Relaxed structures from a DFT study of these cases:
- MoO2Cl2 adsorbed on a full inhibitor layer of butylphosphonic acid (bound by BuPO3H2 + OH* → PC4H10O3* + H2O; 4.5 per nm²) on hydroxylated monoclinic ZrO2(-111), with 4.5 bridging OH per nm²
- the reaction [C4H10O3P]H* + MoO2Cl2 → [C4H10O3P]MoO2Cl* + HCl at a full inhibitor layer of butylphosphonic acid (bound by BuPO3H2 + OH* → PC4H10O3* + H2O; 4.5 per nm²) on hydroxylated monoclinic ZrO2(-111), with 4.5 bridging OH per nm²
- the reaction O-H* + MoO2Cl2 → O-MoO2Cl* + HCl at a full inhibitor layer of butylphosphonic acid (bound by BuPO3H2 + OH* → PC4H10O3* + H2O; 4.5 per nm²) on hydroxylated monoclinic ZrO2(-111), with 4.5 bridging OH per nm²
- MoO2Cl2 adsorbed on a full inhibitor layer of butylphosphonic acid (bound by BuPO3H2 + OH* → PC4H10O3* + H2O; 4.5 per nm²), less one molecule per cell, on hydroxylated monoclinic ZrO2(-111), with 4.5 bridging OH per nm²
- the reaction O-H* + MoO2Cl2 → O-MoO2Cl* + HCl at a full inhibitor layer of butylphosphonic acid (bound by BuPO3H2 + OH* → PC4H10O3* + H2O; 4.5 per nm²), less one molecule per cell, on hydroxylated monoclinic ZrO2(-111), with 4.5 bridging OH per nm²
- the reaction [C4H10O3P]H* + MoO2Cl2 → [C4H10O3P]MoOCl2(OH)* at a full inhibitor layer of butylphosphonic acid (bound by BuPO3H2 + OH* → PC4H10O3* + H2O; 4.5 per nm²), less one molecule per cell, on hydroxylated monoclinic ZrO2(-111), with 4.5 bridging OH per nm²

They can include metastable forms and reference structures, such as a clean host or a free molecule. Learned potentials proposed many of the starting structures, and made any amorphous part.

A slab (C20Cl2H57MoO90P5Zr36), relaxed in r2SCAN+rVV10 with the first 45 atoms held:
211
Lattice="11.9703 0 0 -4.9808 11.1149 0 0 0 32.5" pbc="T T F"
H 0.136 2.003 6.001
H 6.455 5.707 6.001
H 0.808 9.414 6
H 7.439 2.711 6.131
H 1.79 6.416 6.131
H -3.862 10.115 6.135
O -0.314 2.757 6.399
O 6.005 6.461 6.4
O 0.357 10.167 6.4
O 7.946 3.331 6.665
O 2.297 7.037 6.664
O -3.355 10.739 6.665
O 10.665 0.424 7.316
O 5.014 4.129 7.315
O -0.636 7.834 7.316
O 4.149 0.677 7.63
O 8.146 0.699 7.563
Zr 9.684 2.355 7.648
O -1.501 4.382 7.631
O 2.496 4.404 7.561
Zr 4.033 6.059 7.648
O -3.155 8.109 7.562
O 4.819 8.087 7.63
Zr -1.617 9.764 7.648
Zr 3.741 2.632 8.046
Zr -1.91 6.337 8.046
Zr 4.411 10.042 8.046
Zr 6.226 0.108 8.101
Zr 0.575 3.813 8.1
Zr 6.894 7.518 8.101
O 1.751 2.014 8.175
O 8.07 5.719 8.178
O 2.42 9.424 8.178
Zr 0.501 0.4 8.405
Zr 6.821 4.106 8.405
Zr 1.17 7.811 8.405
O 5.89 2.14 8.743
O 0.24 5.845 8.743
O 6.559 9.55 8.743
O -0.659 2.231 9.026
O 5.661 5.936 9.027
O 0.01 9.641 9.027
O 8.57 3.07 9.241
O 2.919 6.775 9.241
O -2.731 10.48 9.241
O 3.812 3.031 9.988
O -1.845 6.727 9.988
O 4.469 10.436 9.978
O 6.683 0.195 10.324
O 1.025 3.905 10.313
O 7.352 7.603 10.316
O 0.234 0.308 10.536
O 6.567 4.025 10.547
O 0.914 7.725 10.541
Zr 5.545 2.046 10.878
Zr -0.105 5.753 10.882
Zr 6.215 9.448 10.865
O 4.25 0.467 11.019
O -1.407 4.17 11.037
O 4.908 7.867 11.014
Zr -0.277 2.34 11.139
Zr 0.407 9.746 11.149
Zr 8.621 3.551 11.247
Zr 6.058 6.055 11.158
Zr -2.673 10.956 11.236
Zr 2.971 7.248 11.259
O 9.748 1.734 11.428
O 4.108 5.44 11.44
O -1.541 9.152 11.421
Zr 8.442 0.147 11.584
Zr 2.797 3.868 11.58
Zr -2.836 7.565 11.592
O 1.795 1.878 11.798
O 8.129 5.583 11.861
O 2.456 9.268 11.872
O 7.313 2.002 12.101
O 1.66 5.69 12.086
O -3.972 9.391 12.072
O 5.137 10.248 12.437
O 4.523 2.89 12.489
O -1.107 6.622 12.485
O -0.183 2.823 13.191
O 6.148 6.562 13.176
O 0.462 10.216 13.185
O 8.958 3.695 13.433
O -2.302 11.112 13.423
O 3.303 7.345 13.468
O 8.073 0.055 13.7
O 2.456 3.75 13.694
O -3.181 7.5 13.709
O 0.164 0.173 13.852
Zr 1.462 1.737 13.888
Zr 7.871 5.496 13.981
Zr 2.196 9.167 14.005
O 6.542 3.913 14.155
O 0.909 7.582 14.202
Zr -3.619 9.525 14.247
Zr 7.696 2.086 14.278
Zr 2.045 5.739 14.303
Zr 5.199 10.745 14.439
Zr 4.611 3.397 14.486
Zr -1.096 7.06 14.535
O 0.101 5.103 14.644
O 5.78 1.447 14.663
Zr -1.342 3.641 14.715
Zr 5.026 7.365 14.724
O 6.472 8.906 14.694
Zr -0.594 10.961 14.74
O 9.731 1.645 14.76
O 4.119 5.354 14.9
O -1.592 9.097 14.949
O 3.219 1.795 15.094
O -2.369 5.489 15.098
O 3.952 9.166 15.093
O 6.809 6.193 15.715
O 1.092 9.944 15.772
O 0.595 1.96 15.864
H 3.163 1.618 16.054
O -3.505 10.701 16.107
O 8.08 3.034 16.248
H 0.698 9.205 16.263
O 1.956 6.074 16.388
O 10.995 0.022 16.483
P 0.441 0.606 16.62
O -0.353 7.177 16.624
O 5.013 3.002 16.766
O -1.497 3.496 16.873
O 5.063 7.318 16.934
H 6.566 0.244 17.027
O 4.155 0.584 16.979
P 6.297 6.465 17.144
H 9.955 0.868 17.261
P 0.803 6.464 17.31
P 9.13 2.899 17.351
H 5.604 4.373 17.426
P 5.072 1.669 17.537
O 6.515 1.03 17.618
H -0.37 4.627 17.61
H 8.549 6.788 17.601
H 7.663 8.296 17.607
O 9.347 1.432 17.839
O 6.02 5.145 17.923
C 7.644 7.271 17.995
H 2.133 8.247 17.98
O 0.271 5.201 18.099
C 0.732 0.918 18.366
H 8.428 4.8 18.431
H 1.818 0.917 18.507
H 0.37 1.93 18.581
C 1.539 7.52 18.552
H 2.793 3.042 18.671
C 8.598 3.789 18.8
H -0.263 8.639 18.909
H 7.334 10.001 18.995
H 7.616 3.407 19.089
H 2.269 6.907 19.089
H 5.962 11.072 19.144
C 4.642 2.035 19.241
H 4.069 4.111 19.194
C -4.925 11.015 19.285
C 3.6 3.146 19.405
C 7.67 7.253 19.52
C 0.568 8.23 19.492
H -2.169 7.131 19.568
H -2.777 8.765 19.65
H 1.561 10.138 19.583
H 4.29 1.09 19.67
H -1.404 4.05 19.684
H 5.56 2.297 19.777
H 7.493 6.233 19.881
H 6.855 7.868 19.917
C 9.543 3.823 20.004
C -2.95 7.749 20.025
H 0.137 7.497 20.184
H 9.965 1.733 20.313
H 1.309 4.43 20.348
C 1.229 9.36 20.281
H 3.234 8.55 20.508
H 9.236 4.67 20.63
C 0.385 0.126 20.756
C 3.007 3.159 20.809
C 9.536 2.569 20.87
H 0.473 9.824 20.923
H -3.549 10.974 20.945
H 0.295 1.194 20.983
H 2.43 2.241 20.965
H 2.708 5.3 20.966
H 8.497 2.29 21.085
C 2.13 4.377 21.067
C 2.409 8.903 21.131
O 6.398 4.074 21.346
H 3.823 3.119 21.539
C -2.806 7.717 21.539
H 6.488 9.386 21.452
H 5.418 10.777 21.555
H 2.792 9.718 21.748
C 6.454 10.454 21.679
H 2.119 8.084 21.797
H -2.887 6.697 21.922
H -1.835 8.107 21.851
H -0.647 3.1 21.978
H -3.577 8.317 22.029
H 1.704 4.36 22.073
C 10.291 2.795 22.173
Cl 5.089 6.839 22.372
H 6.726 10.58 22.729
H 10.321 1.894 22.787
H 9.823 3.589 22.76
Mo 6.137 4.898 22.786
O 7.647 5.2 23.448
Cl 4.966 3.61 24.207

A slab (C20Cl2H57MoO90P5Zr36), relaxed in r2SCAN+rVV10 with the first 45 atoms held:
211
Lattice="11.9703 0 0 -4.9808 11.1149 0 0 0 32.5" pbc="T T F"
H 0.136 2.003 6.001
H 6.455 5.707 6.001
H 0.808 9.414 6
H 7.439 2.711 6.131
H 1.79 6.416 6.131
H -3.862 10.115 6.135
O -0.314 2.757 6.399
O 6.005 6.461 6.4
O 0.357 10.167 6.4
O 7.946 3.331 6.665
O 2.297 7.037 6.664
O -3.355 10.739 6.665
O 10.665 0.424 7.316
O 5.014 4.129 7.315
O -0.636 7.834 7.316
O 4.149 0.677 7.63
O 8.146 0.699 7.563
Zr 9.684 2.355 7.648
O -1.501 4.382 7.631
O 2.496 4.404 7.561
Zr 4.033 6.059 7.648
O -3.155 8.109 7.562
O 4.819 8.087 7.63
Zr -1.617 9.764 7.648
Zr 3.741 2.632 8.046
Zr -1.91 6.337 8.046
Zr 4.411 10.042 8.046
Zr 6.226 0.108 8.101
Zr 0.575 3.813 8.1
Zr 6.894 7.518 8.101
O 1.751 2.014 8.175
O 8.07 5.719 8.178
O 2.42 9.424 8.178
Zr 0.501 0.4 8.405
Zr 6.821 4.106 8.405
Zr 1.17 7.811 8.405
O 5.89 2.14 8.743
O 0.24 5.845 8.743
O 6.559 9.55 8.743
O -0.659 2.231 9.026
O 5.661 5.936 9.027
O 0.01 9.641 9.027
O 8.57 3.07 9.241
O 2.919 6.775 9.241
O -2.731 10.48 9.241
O 3.808 3.031 10
O -1.849 6.716 9.981
O 4.472 10.439 9.975
O 6.683 0.211 10.32
O 1.033 3.896 10.325
O 7.34 7.593 10.31
O 0.243 0.323 10.54
O 6.564 4.02 10.545
O 0.908 7.721 10.54
Zr 5.539 2.056 10.899
Zr -0.099 5.747 10.879
Zr 6.201 9.454 10.871
O 4.243 0.469 11.009
O 4.908 7.867 11.043
O -1.404 4.166 11.069
Zr 0.402 9.757 11.134
Zr -0.251 2.341 11.161
Zr 8.612 3.547 11.241
Zr 6.049 6.05 11.156
Zr -2.679 10.954 11.23
Zr 2.964 7.238 11.254
O 9.755 1.752 11.422
O 4.098 5.436 11.419
O -1.534 9.146 11.435
Zr 8.452 0.173 11.571
Zr 2.807 3.859 11.615
Zr -2.851 7.557 11.574
O 1.845 1.864 11.827
O 2.454 9.278 11.835
O 8.104 5.579 11.864
O -3.991 9.387 12.047
O 7.302 2.002 12.149
O 1.661 5.683 12.105
O 5.157 10.287 12.446
O 4.565 2.917 12.53
O -1.129 6.598 12.453
O -0.071 2.864 13.19
O 6.097 6.47 13.209
O 0.501 10.357 13.169
O 8.885 3.692 13.411
O 3.304 7.358 13.445
O -2.346 11.037 13.4
O 8.091 0.061 13.653
O -3.217 7.49 13.67
O 2.457 3.77 13.758
O 0.198 0.191 13.945
Zr 1.593 1.711 13.942
Zr 2.236 9.167 13.94
Zr 7.819 5.462 13.989
O 0.878 7.636 14.089
Zr -3.67 9.491 14.234
Zr 2.012 5.811 14.337
Zr 7.827 2.049 14.365
O 6.522 3.806 14.362
Zr -1.125 7.084 14.481
Zr 5.192 10.763 14.481
O 9.87 1.719 14.571
Zr 4.514 3.444 14.573
Zr -1.333 3.704 14.573
O 6.407 8.911 14.634
O 0.121 5.174 14.662
Zr -0.67 10.904 14.69
Zr 5.009 7.368 14.754
O 4.047 5.411 14.92
O -1.616 9.099 14.869
O 3.44 1.687 14.953
O -2.364 5.503 15.008
O 3.939 9.14 15.078
O 5.95 1.267 15.291
O 6.989 6.404 15.718
O 1.123 9.816 15.72
O 0.893 1.726 16.026
O 8.247 0.541 16.133
O 8.392 3.237 16.226
H 0.729 9.061 16.189
O -3.58 10.376 16.221
O 1.883 6.458 16.437
O 10.987 0.04 16.503
O -0.508 7.275 16.544
P 0.493 0.387 16.733
O -1.164 3.483 16.68
H 1.702 2.724 16.755
O 4.66 3.505 16.835
Mo 6.709 0.501 16.939
O 5.091 7.193 16.956
O 2.164 3.557 17.134
P 6.443 6.53 17.152
P 9.446 3.113 17.324
H -0.247 4.549 17.326
P 0.627 6.594 17.306
H 10.005 1.015 17.363
H 5.852 4.43 17.359
Cl -0.706 10.893 17.481
O 6.412 5.124 17.82
P 3.529 3.515 17.857
O 0.166 5.236 17.917
H 7.494 8.495 17.905
O 9.604 1.705 17.967
O 6.611 1.834 17.963
H 8.554 7.105 18.042
C 7.53 7.45 18.227
H 3.906 1.449 18.404
H 3.461 5.807 18.402
C 0.724 0.683 18.494
H 9.264 5.158 18.484
H 0.817 8.583 18.522
H 0.623 1.765 18.636
Cl 2.579 10.169 18.561
H 1.761 0.433 18.735
O 3.61 2.292 18.829
C 9.131 4.111 18.768
C 0.887 7.535 18.805
H 8.077 3.969 19.018
C 3.61 4.89 18.981
H 10.699 0.213 19.175
H 1.9 7.383 19.178
H 4.644 4.899 19.331
H 6.825 9.995 19.311
H -1.156 7.307 19.405
C 6.745 11.078 19.432
H -0.89 3.902 19.684
C 7.138 7.274 19.702
H 1.627 4.914 19.818
H 7.093 6.205 19.93
C -0.166 7.222 19.869
H 6.126 7.667 19.858
C 10.031 3.739 19.95
H 9.919 2.674 20.166
C 2.65 4.775 20.171
H -0.065 6.182 20.182
H 0.277 10.067 20.191
H -1.432 9.663 20.332
H -2.852 7.579 20.458
H -3.837 9.014 20.503
H 2.705 3.766 20.59
C 8.108 7.936 20.672
C -0.462 9.583 20.83
C -0.005 0.346 20.888
H 3.053 6.789 20.852
H 0.053 1.438 20.963
H -2.24 5.609 20.971
C -0.107 8.126 21.099
C 9.695 4.54 21.201
H -4.012 11.085 21.224
C 2.982 5.78 21.275
H 5.141 5.477 21.369
H 9.898 0.296 21.527
H 8.663 4.322 21.499
H 0.894 8.066 21.541
H 5.741 9.866 21.671
H -0.794 7.717 21.849
H -0.514 10.152 21.761
C 5.871 10.944 21.789
C 4.268 5.455 22.026
H 2.148 5.805 21.984
H -0.294 4.479 22.073
C 7.764 7.643 22.125
C -1.324 4.232 22.348
H 7.826 6.572 22.332
H 6.748 7.964 22.366
H 4.217 4.46 22.474
H -1.35 3.17 22.604
H 11.051 0.031 22.843
H 4.45 6.175 22.826
H -3.525 8.157 22.805
H -1.575 4.8 23.245

A slab (C20H57O88P5Zr36), relaxed in r2SCAN+rVV10 with the first 45 atoms held:
206
Lattice="11.9703 0 0 -4.9808 11.1149 0 0 0 30" pbc="T T F"
H 0.136 2.003 6.001
H 6.455 5.707 6.001
H 0.808 9.414 6
H 7.439 2.711 6.131
H 1.79 6.416 6.131
H -3.862 10.115 6.135
O -0.314 2.757 6.399
O 6.005 6.461 6.4
O 0.357 10.167 6.4
O 7.946 3.331 6.665
O 2.297 7.037 6.664
O -3.355 10.739 6.665
O 10.665 0.424 7.316
O 5.014 4.129 7.315
O -0.636 7.834 7.316
O 4.149 0.677 7.63
O 8.146 0.699 7.563
Zr 9.684 2.355 7.648
O -1.501 4.382 7.631
O 2.496 4.404 7.561
Zr 4.033 6.059 7.648
O -3.155 8.109 7.562
O 4.819 8.087 7.63
Zr -1.617 9.764 7.648
Zr 3.741 2.632 8.046
Zr -1.91 6.337 8.046
Zr 4.411 10.042 8.046
Zr 6.226 0.108 8.101
Zr 0.575 3.813 8.1
Zr 6.894 7.518 8.101
O 1.751 2.014 8.175
O 8.07 5.719 8.178
O 2.42 9.424 8.178
Zr 0.501 0.4 8.405
Zr 6.821 4.106 8.405
Zr 1.17 7.811 8.405
O 5.89 2.14 8.743
O 0.24 5.845 8.743
O 6.559 9.55 8.743
O -0.659 2.231 9.026
O 5.661 5.936 9.027
O 0.01 9.641 9.027
O 8.57 3.07 9.241
O 2.919 6.775 9.241
O -2.731 10.48 9.241
O 3.81 3.043 9.987
O -1.844 6.72 9.987
O 4.467 10.441 9.981
O 6.689 0.199 10.314
O 1.028 3.898 10.326
O 7.348 7.603 10.312
O 0.24 0.319 10.541
O 6.565 4.024 10.546
O 0.917 7.723 10.541
Zr 5.544 2.045 10.874
Zr -0.103 5.749 10.883
Zr 6.212 9.451 10.865
O 4.242 0.47 10.984
O 4.905 7.873 11.018
O -1.399 4.164 11.062
Zr 0.411 9.746 11.12
Zr -0.264 2.339 11.174
Zr 8.619 3.549 11.245
Zr 6.054 6.054 11.158
Zr -2.677 10.959 11.23
Zr 2.97 7.254 11.266
O 9.752 1.74 11.44
O 4.104 5.443 11.446
O -1.534 9.15 11.423
Zr 8.44 0.153 11.591
Zr 2.802 3.861 11.59
Zr -2.842 7.569 11.583
O 1.817 1.875 11.829
O 8.123 5.584 11.853
O 2.455 9.278 11.875
O 7.307 2.003 12.109
O 1.662 5.684 12.1
O -3.983 9.392 12.065
O 5.157 10.278 12.445
O 4.523 2.876 12.483
O -1.113 6.614 12.478
O 0.504 10.331 13.114
O -0.143 2.807 13.234
O 6.136 6.565 13.175
O 8.948 3.699 13.428
O -2.323 11.065 13.387
O 3.291 7.383 13.466
O 8.082 0.069 13.708
O 2.458 3.742 13.734
O -3.188 7.501 13.691
Zr 1.586 1.715 13.945
O 0.201 0.188 13.955
Zr 7.856 5.496 13.97
Zr 2.187 9.199 14.019
O 6.526 3.925 14.18
O 0.892 7.61 14.157
Zr 7.688 2.1 14.301
Zr 2.044 5.766 14.302
Zr -3.628 9.51 14.253
Zr 5.207 10.756 14.448
Zr 4.565 3.356 14.497
Zr -1.107 7.08 14.516
Zr -0.581 11.008 14.628
Zr -1.344 3.66 14.672
O 0.112 5.123 14.685
Zr 5.01 7.364 14.727
O 6.445 8.912 14.674
O 5.823 1.486 14.798
O 9.725 1.665 14.79
O 4.092 5.389 14.86
O -1.598 9.115 14.903
O 3.341 1.69 15.078
O -2.368 5.498 15.08
O 3.936 9.179 15.108
O 6.892 6.305 15.702
O 0.939 9.93 15.74
O 0.747 1.833 16.011
H 0.517 9.139 16.119
O -3.525 10.514 16.234
O 8.023 3.07 16.299
O 1.956 6.194 16.394
O 6.002 11.113 16.513
O -0.359 7.283 16.606
P 0.46 0.457 16.724
H 1.714 2.603 16.773
O -1.483 3.438 16.823
O 4.772 3.461 16.786
O 5.112 7.313 16.965
P 6.424 6.576 17.141
H 9.901 0.839 17.244
P 9.133 2.893 17.328
P 0.792 6.573 17.304
O 2.265 3.22 17.399
H 5.788 4.535 17.418
H -0.333 4.71 17.588
H 7.715 8.478 17.632
H 8.65 6.996 17.682
H 4.794 1.178 17.761
O 9.255 1.399 17.782
P 3.73 3.038 17.795
O 6.299 5.232 17.926
C 7.707 7.452 18.015
H 1.997 8.426 18.001
O 0.234 5.325 18.105
O 3.978 1.505 18.167
C 0.67 0.775 18.486
H 0.448 1.837 18.637
H 8.79 4.808 18.643
C 1.507 7.623 18.563
H 1.73 0.637 18.719
C 8.794 3.738 18.867
H 3.767 5.038 18.978
H 2.317 7.052 19.03
H 2.066 10.445 18.961
H -0.3 8.654 19.116
H 10.707 0.147 19.192
H 7.787 3.483 19.206
H 6.918 9.987 19.215
C 3.876 3.993 19.293
C 6.776 11.054 19.408
H -1.124 3.492 19.502
C 7.616 7.416 19.541
C 0.55 8.176 19.614
H 0.527 11.011 19.626
H 4.9 3.882 19.656
H -2.24 7.51 19.814
H -3.009 9.076 19.804
C 9.842 3.409 19.932
H 1.847 3.676 19.928
H 7.529 6.379 19.881
H 6.706 7.926 19.877
C 1.48 10.536 19.878
H 9.725 2.367 20.245
H 0.145 7.344 20.198
C -3.122 8.05 20.173
C 2.847 3.642 20.369
H 7 0.098 20.544
C 1.227 9.187 20.543
H 3.014 2.616 20.715
H -2.064 5.364 20.804
C 0.059 0.24 20.878
H 2.172 8.766 20.905
H 0.069 1.327 21.022
C 9.759 4.331 21.14
H -3.918 11.004 21.147
H 2.636 5.608 21.211
H 0.598 9.335 21.426
H 9.995 0.029 21.586
H 8.751 4.286 21.569
C 2.909 4.604 21.556
H 5.041 5.051 21.596
H 5.94 9.65 21.637
C -3.152 8.039 21.694
H -0.167 4.04 21.774
C 6.005 10.73 21.793
H 8.733 7.02 22.077
H -2.242 8.475 22.112
H 7.97 8.609 22.078
C -1.173 3.984 22.197
C 4.264 4.65 22.25
H 2.141 4.311 22.278
H -1.319 2.968 22.571
H 4.576 3.65 22.564
H 6.229 10.904 22.847
H -1.216 4.666 23.048
H 4.229 5.281 23.139

A slab (C20ClH56MoO90P5Zr36), relaxed in r2SCAN+rVV10 with the first 45 atoms held:
209
Lattice="11.9703 0 0 -4.9808 11.1149 0 0 0 32.5" pbc="T T F"
H 0.136 2.003 6.001
H 6.455 5.707 6.001
H 0.808 9.414 6
H 7.439 2.711 6.131
H 1.79 6.416 6.131
H -3.862 10.115 6.135
O -0.314 2.757 6.399
O 6.005 6.461 6.4
O 0.357 10.167 6.4
O 7.946 3.331 6.665
O 2.297 7.037 6.664
O -3.355 10.739 6.665
O 10.665 0.424 7.316
O 5.014 4.129 7.315
O -0.636 7.834 7.316
O 4.149 0.677 7.63
O 8.146 0.699 7.563
Zr 9.684 2.355 7.648
O -1.501 4.382 7.631
O 2.496 4.404 7.561
Zr 4.033 6.059 7.648
O -3.155 8.109 7.562
O 4.819 8.087 7.63
Zr -1.617 9.764 7.648
Zr 3.741 2.632 8.046
Zr -1.91 6.337 8.046
Zr 4.411 10.042 8.046
Zr 6.226 0.108 8.101
Zr 0.575 3.813 8.1
Zr 6.894 7.518 8.101
O 1.751 2.014 8.175
O 8.07 5.719 8.178
O 2.42 9.424 8.178
Zr 0.501 0.4 8.405
Zr 6.821 4.106 8.405
Zr 1.17 7.811 8.405
O 5.89 2.14 8.743
O 0.24 5.845 8.743
O 6.559 9.55 8.743
O -0.659 2.231 9.026
O 5.661 5.936 9.027
O 0.01 9.641 9.027
O 8.57 3.07 9.241
O 2.919 6.775 9.241
O -2.731 10.48 9.241
O 3.81 3.036 9.998
O -1.851 6.719 9.984
O 4.469 10.431 9.978
O 6.685 0.202 10.317
O 1.031 3.898 10.325
O 7.341 7.598 10.315
O 0.244 0.321 10.54
O 6.564 4.023 10.547
O 0.909 7.721 10.536
Zr 5.544 2.054 10.897
Zr -0.109 5.747 10.887
Zr 6.202 9.455 10.875
O 4.249 0.466 11.011
O 4.905 7.868 11.043
O -1.408 4.166 11.073
Zr 0.404 9.75 11.114
Zr -0.253 2.341 11.161
Zr 6.052 6.054 11.156
Zr -2.678 10.952 11.226
Zr 8.607 3.544 11.253
Zr 2.965 7.234 11.252
O 9.754 1.751 11.419
O 4.1 5.436 11.426
O -1.531 9.148 11.429
Zr 8.453 0.175 11.577
Zr 2.804 3.861 11.608
Zr -2.848 7.559 11.586
O 1.853 1.864 11.815
O 8.101 5.586 11.872
O 2.445 9.269 11.852
O 7.296 1.998 12.14
O 1.66 5.686 12.104
O -3.986 9.391 12.059
O 4.56 2.903 12.528
O -1.132 6.607 12.463
O 5.165 10.287 12.451
O -0.06 2.86 13.175
O 6.096 6.494 13.205
O 0.499 10.329 13.162
O 8.877 3.695 13.418
O 3.285 7.362 13.449
O -2.326 11.046 13.391
O 8.093 0.055 13.641
O -3.214 7.508 13.689
O 2.462 3.764 13.757
O 0.207 0.2 13.939
Zr 1.607 1.717 13.928
Zr 2.204 9.152 13.944
Zr 7.812 5.467 13.993
O 0.86 7.641 14.125
Zr -3.668 9.512 14.249
Zr 2.003 5.804 14.343
Zr 7.804 2.041 14.403
O 6.519 3.818 14.351
Zr -1.142 7.088 14.514
Zr 5.185 10.786 14.485
O 9.884 1.74 14.552
Zr 4.524 3.449 14.56
Zr -1.33 3.7 14.57
O 0.115 5.159 14.625
Zr 4.996 7.386 14.739
O 6.404 8.936 14.666
Zr -0.641 10.914 14.651
O 4.049 5.412 14.911
O -1.621 9.123 14.914
O 3.459 1.678 14.992
O -2.384 5.489 15.002
O 3.899 9.157 15.083
O 6.024 1.183 15.239
O 6.961 6.424 15.724
O 0.992 9.848 15.85
O 0.833 1.826 15.967
O 8.371 0.595 16.093
O -3.508 10.506 16.222
O 8.274 3.176 16.328
O 1.841 6.4 16.428
O 11.013 0.062 16.492
O -0.618 7.074 16.568
P 0.5 0.478 16.707
H 1.727 2.713 16.7
O -1.263 3.531 16.705
Mo 6.868 0.035 16.776
O 4.78 3.481 16.801
O 5.035 7.24 16.92
O 2.261 3.467 17.149
P 6.39 6.592 17.145
P 0.594 6.53 17.311
H 9.981 1.027 17.443
P 9.38 3.112 17.376
H -0.261 4.516 17.445
H 5.827 4.497 17.351
P 3.643 3.278 17.795
O 6.344 5.207 17.844
H 7.46 8.572 17.855
O 6.058 0.999 17.959
O 0.235 5.169 18.008
O 9.611 1.718 18.055
H 8.465 7.154 18.095
C 7.447 7.542 18.221
H 4.644 1.44 18.287
H 0.916 8.586 18.339
Cl 3.065 9.85 18.303
C 0.694 0.87 18.444
O 3.725 1.842 18.411
H 8.804 5.118 18.433
H 0.292 1.887 18.531
H 1.76 0.934 18.665
H 3.582 5.453 18.671
C 0.856 7.574 18.731
C 9.041 4.122 18.808
H 7.139 3.113 19.07
C 3.7 4.462 19.126
H 5.979 10.789 19.055
H 1.825 7.358 19.187
H -1.239 7.553 19.199
H 9.981 4.204 19.364
C 6.963 11.076 19.437
H 4.704 4.422 19.56
H -4.439 10.151 19.571
C 7.912 3.568 19.697
H 1.642 4.244 19.728
C 6.983 7.437 19.688
C -0.289 7.461 19.738
H -1.354 10.006 19.706
H 0.392 10.278 19.712
H 6.49 6.474 19.848
H 6.227 8.202 19.884
C 2.632 4.194 20.19
H 7.43 4.413 20.2
H -0.28 6.462 20.183
H 8.879 1.731 20.267
C -0.449 9.941 20.321
H -3.058 6.838 20.411
H -0.695 1.619 20.61
H 2.755 3.178 20.581
H -3.389 8.541 20.642
C 8.352 2.556 20.748
C 8.125 7.545 20.693
C -0.198 0.658 20.783
H 6.469 1.499 20.836
C -0.241 8.521 20.836
H 2.605 6.207 20.95
H -0.554 10.652 21.143
H 0.787 0.891 21.203
C 2.709 5.189 21.342
H 9.062 3.029 21.437
H 0.717 8.456 21.365
H 4.995 10.71 21.353
C 7.155 2.01 21.517
H -1.015 8.285 21.574
H 3.703 5.139 21.801
C 5.978 10.948 21.768
H 6.6 2.812 22.013
H 0.639 4.996 21.953
H 6.481 10.005 21.995
C 7.666 7.242 22.112
H 7.313 6.211 22.19
H 7.461 1.294 22.281
C 1.638 4.93 22.392
H 6.842 7.892 22.414
H 10.807 0.364 22.709
H 1.743 3.93 22.82
H 8.475 7.372 22.833
H 1.691 5.652 23.209
